Relaxed structures from a DFT study of the bcc Mo(110) / 7.8 N atoms per nm² / fcc Cu(111) junction

They can include metastable forms and reference structures, such as a clean host or a free molecule. Learned potentials proposed many of the starting structures, and made any amorphous part.

The stack (Cu69Mo54N6), relaxed in r2SCAN under constraints:
129
Lattice="6.7783 0 0 -0.1807 11.4158 0 0 0 33" pbc="T T F"
Mo 2.149 0.519 6.5
Mo 6.446 1.557 6.5
Mo 3.964 2.595 6.5
Mo 1.483 3.632 6.5
Mo 5.78 4.67 6.5
Mo 3.299 5.708 6.5
Mo 0.818 6.746 6.5
Mo 5.115 7.783 6.5
Mo 2.633 8.821 6.5
Mo 0.152 9.859 6.5
Mo 4.449 10.897 6.5
Mo 0 0 8.729
Mo 4.297 1.038 8.729
Mo 1.816 2.076 8.729
Mo 6.113 3.113 8.729
Mo 3.632 4.151 8.729
Mo 1.15 5.189 8.729
Mo 5.447 6.227 8.729
Mo 2.966 7.265 8.729
Mo 0.485 8.302 8.729
Mo 4.782 9.34 8.729
Mo 2.301 10.378 8.729
Mo 3.956 2.581 10.923
Mo 1.474 3.628 10.928
Mo 0.828 6.739 10.945
Mo 0.128 9.889 10.942
Mo 2.149 0.511 10.951
Mo 6.442 1.552 10.955
Mo 5.775 4.669 10.969
Mo 3.285 5.71 10.968
Mo 5.115 7.794 10.983
Mo 2.684 8.818 10.954
Mo 4.462 10.896 10.986
Mo 0.58 8.345 13.036
Mo 1.836 2.11 13.115
Mo 6.05 3.084 13.123
Mo 2.269 10.348 13.121
Mo 4.348 1.005 13.23
Mo 3.621 4.129 13.152
Mo 1.079 5.107 13.233
Mo 5.408 6.229 13.189
Mo 0.072 0.076 13.324
Mo 2.934 7.22 13.297
Mo 4.822 9.416 13.354
N 6.033 8.197 14.568
N 3.767 10.765 14.653
Mo 2.292 0.524 15.327
Mo 0.767 6.941 15.31
Mo 3.922 2.663 15.412
Mo 0.942 2.908 15.439
Mo 5.69 4.702 15.393
N 0.971 4.895 15.362
N 2.761 7.186 15.411
N 0.335 0.337 15.47
Mo 2.971 5.149 15.467
Mo 0.199 9.748 15.516
Mo 2.791 9.19 15.602
Mo 4.744 7.307 15.744
Mo 5.185 0.415 15.944
N 5.832 2.537 16.225
Cu 2.886 1.556 17.707
Cu 5.608 9.74 17.74
Cu 3.271 10.613 17.747
Cu 0.809 11.308 17.729
Cu 2.439 3.928 17.783
Cu 4.378 5.598 17.787
Cu 6.281 7.256 17.802
Cu 1.316 8.884 17.803
Cu 0.41 2.296 17.933
Cu 4.876 3.158 17.872
Cu 0.057 4.856 17.889
Cu 1.961 6.445 17.872
Cu 3.77 8.157 17.966
Cu 3.961 0.545 19.808
Cu 1.849 10.308 19.843
Cu 6.186 11.154 19.779
Cu 1.532 1.314 19.851
Cu 3.435 2.954 19.873
Cu 1.001 3.764 19.891
Cu 5.348 4.584 19.899
Cu 2.911 5.394 19.873
Cu 0.475 6.246 19.908
Cu 4.805 7.04 19.889
Cu 2.342 7.876 19.928
Cu -0.103 8.699 19.869
Cu 4.271 9.54 19.912
Cu 5.844 2.143 19.952
Cu 2.528 0.281 21.922
Cu 0.095 1.094 21.935
Cu 1.998 2.727 21.938
Cu 3.9 4.363 21.945
Cu 1.47 5.176 21.943
Cu 5.81 5.992 21.943
Cu 3.373 6.807 21.944
Cu 5.28 8.446 21.949
Cu 0.422 10.081 21.918
Cu 4.783 10.904 21.924
Cu 4.419 1.914 21.953
Cu 6.343 3.549 21.968
Cu 0.928 7.635 21.957
Cu 2.849 9.262 21.956
Cu 1.088 0.051 23.999
Cu 5.433 0.866 23.999
Cu 2.999 1.681 23.999
Cu 0.565 2.497 23.999
Cu 4.91 3.312 23.999
Cu 2.476 4.128 23.999
Cu 0.043 4.943 23.999
Cu 4.387 5.758 23.999
Cu 1.953 6.574 23.999
Cu 6.298 7.389 23.999
Cu 3.864 8.205 23.999
Cu 1.431 9.02 23.999
Cu 5.775 9.836 23.999
Cu 3.341 10.651 23.999
Cu 4.002 0.632 26.064
Cu 1.568 1.447 26.064
Cu 5.913 2.262 26.064
Cu 3.479 3.078 26.064
Cu 1.046 3.893 26.064
Cu 5.39 4.709 26.064
Cu 2.956 5.524 26.064
Cu 0.523 6.34 26.064
Cu 4.867 7.155 26.064
Cu 2.434 7.97 26.064
Cu 0 8.786 26.064
Cu 4.344 9.601 26.064
Cu 1.911 10.417 26.064
Cu 6.255 11.232 26.064

One of the parted halves (Mo54N6), relaxed in r2SCAN with the first 22 atoms held:
60
Lattice="6.7783 0 0 -0.1807 11.4158 0 0 0 33" pbc="T T F"
Mo 2.149 0.519 6.5
Mo 6.446 1.557 6.5
Mo 3.964 2.595 6.5
Mo 1.483 3.632 6.5
Mo 5.78 4.67 6.5
Mo 3.299 5.708 6.5
Mo 0.818 6.746 6.5
Mo 5.115 7.783 6.5
Mo 2.633 8.821 6.5
Mo 0.152 9.859 6.5
Mo 4.449 10.897 6.5
Mo 0 0 8.729
Mo 4.297 1.038 8.729
Mo 1.816 2.076 8.729
Mo 6.113 3.113 8.729
Mo 3.632 4.151 8.729
Mo 1.15 5.189 8.729
Mo 5.447 6.227 8.729
Mo 2.966 7.265 8.729
Mo 0.485 8.302 8.729
Mo 4.782 9.34 8.729
Mo 2.301 10.378 8.729
Mo 6.448 1.55 10.94
Mo 5.768 4.676 10.944
Mo 2.16 0.524 10.965
Mo 3.963 2.592 10.966
Mo 1.485 3.646 10.957
Mo 3.298 5.7 10.953
Mo 0.814 6.754 10.96
Mo 5.102 7.768 10.954
Mo 2.634 8.838 10.95
Mo 0.144 9.861 10.952
Mo 4.442 10.897 10.953
Mo 6.114 3.136 13.135
Mo 0.001 0.002 13.161
Mo 4.328 1.062 13.222
Mo 1.788 2.062 13.193
Mo 3.659 4.132 13.239
Mo 1.131 5.144 13.167
Mo 5.42 6.25 13.209
Mo 2.934 7.268 13.21
Mo 0.461 8.281 13.155
Mo 4.781 9.328 13.191
Mo 2.262 10.37 13.229
Mo 2.37 0.719 15.311
Mo 1.65 3.668 15.298
Mo 0.738 6.594 15.308
Mo 4.46 10.602 15.271
N 4.336 1.199 15.417
N 3.621 4.058 15.398
Mo 5.656 4.486 15.356
Mo 3.227 6.017 15.413
Mo 2.511 8.809 15.443
Mo 6.285 1.557 15.465
Mo 0.224 10.106 15.544
Mo 5.263 7.927 15.595
N -0.045 3.264 16.349
N 0.393 8.26 16.321
N 0.771 0.378 16.42
N 3.64 7.532 16.55

One of the parted halves (CuMo54N6), relaxed in r2SCAN with the first 22 atoms held:
61
Lattice="6.7783 0 0 -0.1807 11.4158 0 0 0 33" pbc="T T F"
Mo 2.149 0.519 6.5
Mo 6.446 1.557 6.5
Mo 3.964 2.595 6.5
Mo 1.483 3.632 6.5
Mo 5.78 4.67 6.5
Mo 3.299 5.708 6.5
Mo 0.818 6.746 6.5
Mo 5.115 7.783 6.5
Mo 2.633 8.821 6.5
Mo 0.152 9.859 6.5
Mo 4.449 10.897 6.5
Mo 0 0 8.729
Mo 4.297 1.038 8.729
Mo 1.816 2.076 8.729
Mo 6.113 3.113 8.729
Mo 3.632 4.151 8.729
Mo 1.15 5.189 8.729
Mo 5.447 6.227 8.729
Mo 2.966 7.265 8.729
Mo 0.485 8.302 8.729
Mo 4.782 9.34 8.729
Mo 2.301 10.378 8.729
Mo 2.636 8.818 10.934
Mo 0.155 9.86 10.925
Mo 4.46 10.898 10.929
Mo 2.16 0.538 10.955
Mo 6.445 1.559 10.957
Mo 3.956 2.603 10.973
Mo 1.486 3.639 10.982
Mo 5.781 4.663 10.969
Mo 3.286 5.701 10.979
Mo 0.818 6.754 10.953
Mo 5.111 7.772 10.956
Mo 5.458 6.256 13.149
Mo 4.808 9.397 13.13
Mo 2.272 10.343 13.125
Mo -0.143 11.407 13.148
Mo 4.323 1.023 13.198
Mo 1.783 2.075 13.226
Mo 6.097 3.113 13.189
Mo 1.129 5.202 13.226
Mo 2.952 7.258 13.218
Mo 0.486 8.294 13.18
Mo 3.641 4.17 13.285
Cu 2.184 0.143 15.323
Mo 3.761 2.317 15.326
Mo 5.033 7.979 15.282
Mo 2.689 8.878 15.277
Mo 4.427 10.899 15.312
Mo 6.57 1.537 15.498
N 1.755 1.994 15.54
Mo 1.436 3.977 15.46
Mo 5.694 4.376 15.512
Mo 3.459 5.886 15.454
Mo 0.631 6.834 15.648
Mo 0.15 9.788 15.56
N 5.464 6.232 16.18
N 6.002 11.252 16.448
N 5.289 2.742 16.452
N 1.911 5.502 16.545
N 1.189 8.464 16.552

One of the parted halves (Cu69), relaxed in r2SCAN with the first 28 atoms held:
69
Lattice="6.7783 0 0 -0.1807 11.4158 0 0 0 33" pbc="T T F"
Cu 0.702 0.703 24.09
Cu 5.047 1.518 24.09
Cu 2.613 2.334 24.09
Cu 0.179 3.149 24.09
Cu 4.524 3.964 24.09
Cu 2.09 4.78 24.09
Cu 6.435 5.595 24.09
Cu 4.001 6.411 24.09
Cu 1.567 7.226 24.09
Cu 5.912 8.042 24.09
Cu 3.478 8.857 24.09
Cu 1.044 9.672 24.09
Cu 5.389 10.488 24.09
Cu 2.955 11.303 24.09
Cu 4.567 0.122 26.155
Cu 2.133 0.937 26.155
Cu 6.478 1.753 26.155
Cu 4.044 2.568 26.155
Cu 1.61 3.383 26.155
Cu 5.955 4.199 26.155
Cu 3.521 5.014 26.155
Cu 1.087 5.83 26.155
Cu 5.432 6.645 26.155
Cu 2.998 7.461 26.155
Cu 0.564 8.276 26.155
Cu 4.909 9.091 26.155
Cu 2.475 9.907 26.155
Cu 0.041 10.722 26.155
Cu 5.101 1.627 17.947
Cu 2.663 2.438 17.95
Cu 0.229 3.258 17.946
Cu 2.147 4.88 17.949
Cu 4.058 6.51 17.948
Cu 3.187 0.003 17.972
Cu 0.745 0.818 17.972
Cu 4.578 4.069 17.952
Cu 6.494 5.704 17.952
Cu 1.637 7.325 17.98
Cu 5.971 8.142 17.978
Cu 3.572 8.945 17.974
Cu 5.402 10.608 17.974
Cu 2.499 10.003 19.945
Cu 0.11 10.807 19.944
Cu 4.612 0.225 19.998
Cu 2.181 1.033 19.984
Cu 6.526 1.849 19.991
Cu 4.095 2.675 19.993
Cu 1.664 3.491 19.991
Cu 6.011 4.302 19.989
Cu 3.579 5.121 19.992
Cu 1.142 5.94 19.994
Cu 5.492 6.75 19.995
Cu 3.05 7.575 19.991
Cu 0.623 8.395 19.964
Cu 4.974 9.204 19.993
Cu 6.05 0.458 22.036
Cu 3.613 1.279 22.041
Cu 1.183 2.094 22.039
Cu 5.529 2.909 22.042
Cu 3.095 3.727 22.043
Cu 0.66 4.543 22.041
Cu 5.007 5.357 22.041
Cu 2.573 6.174 22.04
Cu 0.141 6.991 22.043
Cu 4.482 7.805 22.04
Cu 2.045 8.622 22.033
Cu 6.395 9.435 22.033
Cu 3.95 10.248 22.036
Cu 1.52 11.062 22.029

One of the parted halves (Mo54N6), relaxed in r2SCAN with the first 22 atoms held:
60
Lattice="6.7783 0 0 -0.1807 11.4158 0 0 0 33" pbc="T T F"
Mo 2.149 0.519 6.5
Mo 6.446 1.557 6.5
Mo 3.964 2.595 6.5
Mo 1.483 3.632 6.5
Mo 5.78 4.67 6.5
Mo 3.299 5.708 6.5
Mo 0.818 6.746 6.5
Mo 5.115 7.783 6.5
Mo 2.633 8.821 6.5
Mo 0.152 9.859 6.5
Mo 4.449 10.897 6.5
Mo 0 0 8.729
Mo 4.297 1.038 8.729
Mo 1.816 2.076 8.729
Mo 6.113 3.113 8.729
Mo 3.632 4.151 8.729
Mo 1.15 5.189 8.729
Mo 5.447 6.227 8.729
Mo 2.966 7.265 8.729
Mo 0.485 8.302 8.729
Mo 4.782 9.34 8.729
Mo 2.301 10.378 8.729
Mo 6.444 1.545 10.942
Mo 1.484 3.639 10.918
Mo 5.77 4.673 10.939
Mo 2.16 0.501 10.954
Mo 3.966 2.596 10.961
Mo 3.31 5.708 10.95
Mo 0.818 6.747 10.963
Mo 5.109 7.771 10.963
Mo 2.638 8.822 10.973
Mo 0.163 9.856 10.978
Mo 4.44 10.902 10.969
Mo 1.818 2.058 13.134
Mo 6.148 3.127 13.144
Mo 1.164 5.183 13.107
Mo 6.767 0.039 13.175
Mo 4.3 1.081 13.222
Mo 3.614 4.119 13.198
Mo 5.428 6.222 13.236
Mo 2.949 7.29 13.239
Mo 0.483 8.302 13.195
Mo 4.815 9.338 13.202
Mo 2.292 10.377 13.272
Mo 5.675 4.479 15.196
Mo 6.325 1.534 15.343
Mo 1.625 3.684 15.324
Mo 0.718 6.426 15.327
Mo 4.418 10.668 15.295
Mo 2.433 0.984 15.438
N 3.63 4.026 15.362
Mo 3.335 5.951 15.447
Mo 0.187 10.086 15.359
N 4.364 1.296 15.454
Mo 5.348 7.952 15.546
N 2.318 10.453 15.507
Mo 2.394 8.475 15.634
N 0.456 8.252 16.272
N 1.165 2.126 16.396
N 3.791 7.492 16.607

One of the parted halves (Cu70), relaxed in r2SCAN with the first 28 atoms held:
70
Lattice="6.7783 0 0 -0.1807 11.4158 0 0 0 33" pbc="T T F"
Cu 0.702 0.703 24.09
Cu 5.047 1.518 24.09
Cu 2.613 2.334 24.09
Cu 0.179 3.149 24.09
Cu 4.524 3.964 24.09
Cu 2.09 4.78 24.09
Cu 6.435 5.595 24.09
Cu 4.001 6.411 24.09
Cu 1.567 7.226 24.09
Cu 5.912 8.042 24.09
Cu 3.478 8.857 24.09
Cu 1.044 9.672 24.09
Cu 5.389 10.488 24.09
Cu 2.955 11.303 24.09
Cu 4.567 0.122 26.155
Cu 2.133 0.937 26.155
Cu 6.478 1.753 26.155
Cu 4.044 2.568 26.155
Cu 1.61 3.383 26.155
Cu 5.955 4.199 26.155
Cu 3.521 5.014 26.155
Cu 1.087 5.83 26.155
Cu 5.432 6.645 26.155
Cu 2.998 7.461 26.155
Cu 0.564 8.276 26.155
Cu 4.909 9.091 26.155
Cu 2.475 9.907 26.155
Cu 0.041 10.722 26.155
Cu 0.754 0.804 17.944
Cu 5.099 1.619 17.945
Cu 2.665 2.435 17.945
Cu 0.231 3.25 17.946
Cu 4.577 4.065 17.948
Cu 2.142 4.881 17.945
Cu 6.486 5.697 17.945
Cu 4.053 6.512 17.943
Cu 1.618 7.328 17.942
Cu 5.962 8.143 17.941
Cu 3.529 8.958 17.942
Cu 1.095 9.774 17.942
Cu 5.44 10.589 17.943
Cu 3.007 11.405 17.942
Cu 4.617 0.226 19.985
Cu 2.182 1.041 19.985
Cu 6.528 1.857 19.987
Cu 4.093 2.672 19.987
Cu 1.661 3.489 19.986
Cu 6.005 4.303 19.986
Cu 3.572 5.12 19.986
Cu 1.137 5.935 19.986
Cu 5.482 6.751 19.984
Cu 3.047 7.565 19.983
Cu 0.613 8.381 19.983
Cu 4.957 9.195 19.983
Cu 2.525 10.011 19.983
Cu 0.09 10.826 19.984
Cu 6.046 0.465 22.038
Cu 3.613 1.28 22.038
Cu 1.181 2.095 22.039
Cu 5.525 2.911 22.039
Cu 3.092 3.727 22.039
Cu 0.657 4.542 22.038
Cu 5.003 5.358 22.038
Cu 2.569 6.173 22.039
Cu 0.134 6.989 22.038
Cu 4.478 7.804 22.038
Cu 2.045 8.618 22.037
Cu 6.388 9.434 22.038
Cu 3.955 10.249 22.037
Cu 1.521 11.064 22.038
